Relaxed structures from a DFT study of these cases:
- a 2-atom Rh cluster on bare cubic TaN(100), distorted
- a single Rh adatom on bare cubic TaN(100), distorted
- a 3-atom Rh cluster on bare cubic TaN(100), distorted
- a 4-atom Rh cluster on bare cubic TaN(100), distorted
- a 5-atom Rh cluster on bare cubic TaN(100), distorted
- a 6-atom Rh cluster on bare cubic TaN(100), distorted

They can include metastable forms and reference structures, such as a clean host or a free molecule. Learned potentials proposed many of the starting structures, and made any amorphous part.

A slab (N48Rh6Ta48), relaxed in PBEsol with the first 32 atoms held:
102
Lattice="12.4087 0 0 0 12.4087 0 0 0 23.4" pbc="T T F"
N 0 0 2
N 3.102 0 2
N 6.204 0 2
N 9.307 0 2
Ta 1.551 1.551 2
Ta 4.653 1.551 2
Ta 7.755 1.551 2
Ta 10.858 1.551 2
N 0 3.102 2
N 3.102 3.102 2
N 6.204 3.102 2
N 9.307 3.102 2
Ta 1.551 4.653 2
Ta 4.653 4.653 2
Ta 7.755 4.653 2
Ta 10.858 4.653 2
N 0 6.204 2
N 3.102 6.204 2
N 6.204 6.204 2
N 9.307 6.204 2
Ta 1.551 7.755 2
Ta 4.653 7.755 2
Ta 7.755 7.755 2
Ta 10.858 7.755 2
N 0 9.306 2
N 3.102 9.306 2
N 6.204 9.306 2
N 9.307 9.306 2
Ta 1.551 10.858 2
Ta 4.653 10.858 2
Ta 7.755 10.858 2
Ta 10.858 10.858 2
Ta 9.251 0.058 4.135
N 4.721 1.446 4.145
N 10.92 1.431 4.113
N 7.603 1.592 4.118
N 1.569 1.686 4.103
Ta 6.112 3.188 4.147
N 1.532 4.627 4.099
N 7.868 4.665 4.096
N 10.844 4.717 4.131
N 4.489 4.856 4.106
Ta 6.221 6.116 4.143
Ta 9.493 6.408 4.137
N 4.681 7.764 4.071
N 1.525 10.737 4.132
N 7.942 10.745 4.105
N 4.48 10.768 4.089
N 10.894 10.899 4.056
Ta 0.142 12.401 4.118
Ta 3.033 0.009 4.197
Ta 3.195 3.1 4.198
Ta 9.352 3.054 4.193
Ta 12.323 3.105 4.168
Ta 2.896 6.377 4.163
Ta 12.369 6.379 4.204
N 7.759 7.783 4.16
Ta 2.902 9.129 4.177
Ta 9.504 9.155 4.152
Ta 12.341 9.16 4.196
Ta 6.239 9.421 4.155
Ta 6.216 12.271 4.166
N 1.385 7.793 5.015
N 10.925 7.738 5.054
N 9.107 5.967 6.131
Ta 4.816 7.724 6.147
Ta 4.629 1.535 6.246
Ta 1.657 1.592 6.202
Ta 7.706 1.56 6.19
Ta 10.789 1.697 6.23
Ta 1.589 4.5 6.231
Ta 4.67 4.511 6.212
Ta 7.645 4.504 6.225
N 0.003 5.76 6.174
N 9.443 9.757 6.236
Ta 7.688 10.918 6.236
Ta 4.673 10.951 6.176
Ta 10.765 4.551 6.304
Ta 7.619 7.513 6.331
N 12.285 9.836 6.269
Ta 1.602 11.041 6.28
N 9.233 0.127 6.43
N 0.051 0.173 6.372
N 3.192 6.067 6.405
N 6.196 9.344 6.375
N 3.231 9.379 6.391
N 6.186 0.04 6.547
N 0.016 3.039 6.506
N 6.146 6.065 6.545
N 3.166 0.033 6.646
N 9.168 3.056 6.566
N 6.14 2.991 6.651
N 3.178 3.055 6.669
Ta 2.052 7.722 6.856
Ta 10.859 11.31 6.891
Ta 10.906 8.438 7.025
Rh 9.611 6.392 7.994
Rh 0.048 6.564 7.975
Rh 8.675 9.067 8.034
Rh 0.583 9.316 8.164
Rh 10.723 10.607 9.066
Rh 10.883 8.056 9.504

A slab (N48Rh6Ta48, net moment 1.4 μB), relaxed in r2SCAN+rVV10 with the first 32 atoms held:
102
Lattice="12.4087 0 0 0 12.4087 0 0 0 23.4" pbc="T T F"
N 0 0 2
N 3.102 0 2
N 6.204 0 2
N 9.307 0 2
Ta 1.551 1.551 2
Ta 4.653 1.551 2
Ta 7.755 1.551 2
Ta 10.858 1.551 2
N 0 3.102 2
N 3.102 3.102 2
N 6.204 3.102 2
N 9.307 3.102 2
Ta 1.551 4.653 2
Ta 4.653 4.653 2
Ta 7.755 4.653 2
Ta 10.858 4.653 2
N 0 6.204 2
N 3.102 6.204 2
N 6.204 6.204 2
N 9.307 6.204 2
Ta 1.551 7.755 2
Ta 4.653 7.755 2
Ta 7.755 7.755 2
Ta 10.858 7.755 2
N 0 9.306 2
N 3.102 9.306 2
N 6.204 9.306 2
N 9.307 9.306 2
Ta 1.551 10.858 2
Ta 4.653 10.858 2
Ta 7.755 10.858 2
Ta 10.858 10.858 2
N 4.597 1.354 4.101
N 10.838 1.368 4.119
N 1.612 1.709 4.07
N 7.725 1.708 4.095
N 7.703 4.473 4.147
N 4.656 4.837 4.147
N 10.881 4.811 4.129
Ta 0.201 6.202 4.113
Ta 2.905 6.219 4.066
N 10.864 7.564 4.135
N 4.633 7.664 4.082
N 7.724 7.933 4.096
Ta 3.19 9.348 4.08
Ta 12.236 9.304 4.146
Ta 6.003 9.352 4.091
N 7.74 10.678 4.134
N 10.873 11.047 4.103
Ta 2.92 12.299 4.102
Ta 0.175 0.004 4.169
Ta 3.277 3.132 4.211
Ta 6.006 3.084 4.163
Ta 9.426 3.096 4.235
Ta 12.27 3.074 4.16
N 1.537 4.482 4.205
Ta 6.309 6.213 4.157
Ta 9.166 6.197 4.245
N 1.518 7.91 4.204
Ta 9.442 9.306 4.211
Ta 6.304 12.378 4.177
Ta 9.162 12.395 4.228
N 4.628 10.994 4.252
N 1.47 10.685 4.356
N 3.138 6.365 6.106
Ta 1.445 1.429 6.218
Ta 7.801 1.516 6.206
Ta 4.659 1.633 6.224
Ta 10.721 1.551 6.228
Ta 7.844 4.639 6.233
Ta 10.773 4.579 6.239
Ta 7.809 7.671 6.197
Ta 10.743 7.744 6.237
N 3.173 9.294 6.164
Ta 10.743 10.813 6.206
Ta 7.802 10.91 6.221
N 3.1 0.037 6.284
N 12.341 6.195 6.308
N 6.182 9.281 6.285
N 3.051 2.975 6.44
N 0.005 3.094 6.431
Ta 4.598 4.683 6.444
N 6.168 6.247 6.44
N 12.325 9.246 6.376
N 12.33 12.338 6.419
N 6.212 3.13 6.47
Ta 1.709 4.681 6.519
N 6.179 12.377 6.461
N 9.215 9.293 6.619
Ta 1.493 10.769 6.608
N 9.241 3.067 6.72
N 9.335 6.168 6.67
Ta 1.61 7.811 6.715
Ta 4.628 10.792 6.726
N 9.302 12.404 6.72
Ta 4.581 7.798 6.851
Rh 0.747 6.181 8.321
Rh 2.969 11.938 8.268
Rh 3.26 4.775 8.5
Rh 3.197 7.356 8.765
Rh 1.757 9.541 8.754
Rh 4.402 9.683 8.86

A slab (N48Rh6Ta48), relaxed in RPBE with the first 32 atoms held:
102
Lattice="12.4087 0 0 0 12.4087 0 0 0 23.4" pbc="T T F"
N 0 0 2
N 3.102 0 2
N 6.204 0 2
N 9.307 0 2
Ta 1.551 1.551 2
Ta 4.653 1.551 2
Ta 7.755 1.551 2
Ta 10.858 1.551 2
N 0 3.102 2
N 3.102 3.102 2
N 6.204 3.102 2
N 9.307 3.102 2
Ta 1.551 4.653 2
Ta 4.653 4.653 2
Ta 7.755 4.653 2
Ta 10.858 4.653 2
N 0 6.204 2
N 3.102 6.204 2
N 6.204 6.204 2
N 9.307 6.204 2
Ta 1.551 7.755 2
Ta 4.653 7.755 2
Ta 7.755 7.755 2
Ta 10.858 7.755 2
N 0 9.306 2
N 3.102 9.306 2
N 6.204 9.306 2
N 9.307 9.306 2
Ta 1.551 10.858 2
Ta 4.653 10.858 2
Ta 7.755 10.858 2
Ta 10.858 10.858 2
N 4.615 1.366 4.141
N 1.578 1.691 4.137
Ta 0.153 6.193 4.143
Ta 2.953 6.208 4.126
N 10.852 7.595 4.146
N 7.75 7.914 4.143
Ta 3.186 9.305 4.129
Ta 6.031 9.3 4.137
Ta 2.939 12.326 4.125
Ta 0.152 0.002 4.214
N 10.866 1.407 4.158
N 7.726 1.707 4.167
Ta 3.243 3.113 4.237
Ta 6.032 3.092 4.204
Ta 12.305 3.117 4.206
N 1.553 4.521 4.183
N 7.707 4.502 4.172
N 4.643 4.796 4.208
N 10.854 4.801 4.164
Ta 6.275 6.22 4.197
N 4.624 7.644 4.193
N 1.525 7.871 4.183
Ta 12.291 9.305 4.191
N 7.737 10.696 4.166
N 4.643 10.969 4.243
N 10.879 11.027 4.159
Ta 6.31 12.397 4.21
Ta 9.199 0.003 4.25
Ta 9.41 3.103 4.287
Ta 9.177 6.198 4.308
Ta 9.43 9.318 4.269
N 1.506 10.706 4.347
N 3.092 0.008 6.336
Ta 1.492 1.543 6.321
Ta 7.841 1.527 6.319
Ta 10.753 1.541 6.321
Ta 4.639 1.63 6.322
Ta 7.818 4.646 6.324
Ta 10.796 4.592 6.332
N 0.03 6.221 6.335
N 3.017 6.255 6.259
Ta 7.802 7.702 6.282
Ta 10.775 7.767 6.296
N 3.119 9.272 6.264
Ta 7.842 10.925 6.316
Ta 10.761 10.876 6.31
N 6.207 9.286 6.365
N 3.031 3.136 6.473
N 6.173 6.234 6.541
N 12.376 9.246 6.48
N 6.201 12.392 6.529
N 12.39 12.367 6.526
N 6.21 3.123 6.559
N 0.028 3.151 6.573
Ta 4.611 4.668 6.744
N 9.253 9.296 6.743
N 9.341 6.185 6.766
Ta 1.544 10.769 6.772
Ta 4.657 10.818 6.809
N 9.315 0.012 6.933
N 9.278 3.097 6.856
Ta 4.594 7.811 6.913
Ta 1.624 4.778 7.028
Ta 1.57 7.761 7.056
Rh 3.036 12.125 8.375
Rh 3.582 4.823 8.881
Rh 1.129 6.167 9.002
Rh 3.451 7.473 8.969
Rh 1.817 9.642 8.974
Rh 4.54 9.874 9.009

A slab (N48Rh6Ta48, net moment 2.2 μB), relaxed in r2SCAN+rVV10 with the first 32 atoms held:
102
Lattice="12.4087 0 0 0 12.4087 0 0 0 23.4" pbc="T T F"
N 0 0 2
N 3.102 0 2
N 6.204 0 2
N 9.307 0 2
Ta 1.551 1.551 2
Ta 4.653 1.551 2
Ta 7.755 1.551 2
Ta 10.858 1.551 2
N 0 3.102 2
N 3.102 3.102 2
N 6.204 3.102 2
N 9.307 3.102 2
Ta 1.551 4.653 2
Ta 4.653 4.653 2
Ta 7.755 4.653 2
Ta 10.858 4.653 2
N 0 6.204 2
N 3.102 6.204 2
N 6.204 6.204 2
N 9.307 6.204 2
Ta 1.551 7.755 2
Ta 4.653 7.755 2
Ta 7.755 7.755 2
Ta 10.858 7.755 2
N 0 9.306 2
N 3.102 9.306 2
N 6.204 9.306 2
N 9.307 9.306 2
Ta 1.551 10.858 2
Ta 4.653 10.858 2
Ta 7.755 10.858 2
Ta 10.858 10.858 2
Ta 2.906 0.146 4.113
Ta 12.403 0.106 4.105
N 4.633 1.616 4.104
N 7.76 1.619 4.059
N 4.394 4.64 4.096
N 8.025 4.64 4.115
N 1.509 4.681 4.106
N 10.887 4.681 4.091
Ta 12.404 6.342 4.098
N 4.707 7.747 4.097
N 7.72 7.755 4.082
Ta 2.9 9.128 4.135
Ta 12.391 9.145 4.141
Ta 6.207 9.483 4.138
N 4.431 10.848 4.127
N 7.977 10.846 4.073
Ta 9.495 0.111 4.168
Ta 2.875 2.936 4.156
Ta 9.544 2.924 4.16
Ta 0.003 2.958 4.178
Ta 6.205 3.276 4.154
Ta 6.204 6.069 4.204
Ta 2.912 6.371 4.15
Ta 9.511 6.398 4.156
Ta 9.523 9.169 4.178
N 1.484 10.832 4.226
Ta 6.173 12.325 4.18
N 10.953 10.843 4.452
N 1.421 1.49 4.873
N 11.006 1.48 4.881
N 1.425 7.74 4.918
N 10.996 7.75 4.95
Ta 7.63 1.424 6.19
Ta 10.974 4.624 6.238
Ta 4.757 4.692 6.186
Ta 7.71 4.701 6.191
Ta 4.734 7.708 6.214
Ta 7.705 7.71 6.206
N 9.076 9.432 6.248
Ta 7.573 10.984 6.237
Ta 4.813 1.403 6.29
Ta 1.446 4.66 6.252
N 3.252 9.322 6.253
N 3.192 12.404 6.259
N 3.077 3.126 6.374
N 9.327 3.099 6.404
N 3.105 6.154 6.43
N 9.357 6.161 6.433
N 6.205 9.303 6.442
Ta 4.782 10.975 6.362
N 0.023 12.365 6.449
N 6.22 3.123 6.47
N 0 9.264 6.477
Ta 1.573 10.819 6.545
N 9.265 12.407 6.495
Ta 10.835 10.885 6.631
N 6.223 6.171 6.665
Ta 10.947 1.47 6.852
Ta 1.49 1.555 6.872
N 0.003 3.083 6.861
Ta 11.099 7.613 6.943
Ta 1.566 7.677 6.916
N 0.078 6.086 7.044
N 6.243 0.044 7.055
Rh 9.617 9.182 8.176
Rh 2.868 9.456 8.29
Rh 2.867 12.24 8.277
Rh 0.07 12.217 8.436
Rh 0.14 9.491 8.47
Rh 1.659 10.845 10.077

A slab (N48Rh6Ta48, net moment 1.3 μB), relaxed in RPBE with the first 32 atoms held:
102
Lattice="12.4087 0 0 0 12.4087 0 0 0 23.4" pbc="T T F"
N 0 0 2
N 3.102 0 2
N 6.204 0 2
N 9.307 0 2
Ta 1.551 1.551 2
Ta 4.653 1.551 2
Ta 7.755 1.551 2
Ta 10.858 1.551 2
N 0 3.102 2
N 3.102 3.102 2
N 6.204 3.102 2
N 9.307 3.102 2
Ta 1.551 4.653 2
Ta 4.653 4.653 2
Ta 7.755 4.653 2
Ta 10.858 4.653 2
N 0 6.204 2
N 3.102 6.204 2
N 6.204 6.204 2
N 9.307 6.204 2
Ta 1.551 7.755 2
Ta 4.653 7.755 2
Ta 7.755 7.755 2
Ta 10.858 7.755 2
N 0 9.306 2
N 3.102 9.306 2
N 6.204 9.306 2
N 9.307 9.306 2
Ta 1.551 10.858 2
Ta 4.653 10.858 2
Ta 7.755 10.858 2
Ta 10.858 10.858 2
N 7.802 1.541 4.117
N 4.399 4.586 4.132
N 8.015 4.591 4.127
N 1.488 4.693 4.137
N 10.912 4.689 4.129
Ta 0.003 6.417 4.144
N 4.648 7.82 4.117
N 7.764 7.82 4.107
N 7.918 10.857 4.149
N 4.587 1.532 4.16
Ta 2.878 2.902 4.195
Ta 9.536 2.905 4.197
Ta 6.209 3.209 4.194
Ta 6.202 6.12 4.173
Ta 2.919 6.387 4.202
Ta 9.495 6.4 4.208
Ta 2.87 9.304 4.227
Ta 12.396 9.324 4.173
Ta 6.196 9.443 4.224
Ta 2.865 12.35 4.183
Ta 12.398 12.304 4.158
Ta 9.531 12.354 4.21
Ta 0.003 2.887 4.264
Ta 9.536 9.307 4.275
N 4.469 10.854 4.261
Ta 6.154 12.347 4.272
N 1.422 1.378 4.92
N 10.995 1.373 4.922
N 1.425 10.827 4.893
N 1.436 7.837 4.964
N 10.992 7.837 4.979
N 10.972 10.844 4.957
Ta 7.645 1.455 6.279
Ta 1.465 4.635 6.297
Ta 10.93 4.611 6.281
Ta 4.789 4.759 6.293
Ta 7.639 4.761 6.281
Ta 4.78 7.627 6.312
Ta 7.624 7.639 6.305
N 3.167 0.017 6.445
Ta 4.761 1.451 6.407
N 3.251 9.227 6.433
N 9.077 9.336 6.419
Ta 7.595 10.927 6.361
N 3.077 3.121 6.455
N 6.216 3.119 6.534
N 9.312 3.088 6.478
N 3.094 6.148 6.517
N 9.339 6.161 6.505
N 6.189 9.287 6.556
Ta 4.739 10.924 6.556
N 9.255 0.007 6.703
N 12.388 0.02 6.777
N 12.38 9.242 6.808
Ta 10.917 1.53 6.933
N 0.002 3.095 6.912
N 6.222 0.044 7.03
Ta 1.533 1.55 6.969
N 0.037 6.123 7.015
Ta 11.013 7.642 7.014
Ta 1.594 7.729 7.013
Ta 1.503 10.85 6.959
Ta 10.838 10.892 7.032
N 6.223 6.121 7.133
Rh 9.514 9.155 8.441
Rh 2.954 9.442 8.528
Rh 3.002 12.329 8.514
Rh 0.149 9.415 8.821
Rh 0.121 12.295 8.781
Rh 1.788 10.875 10.378
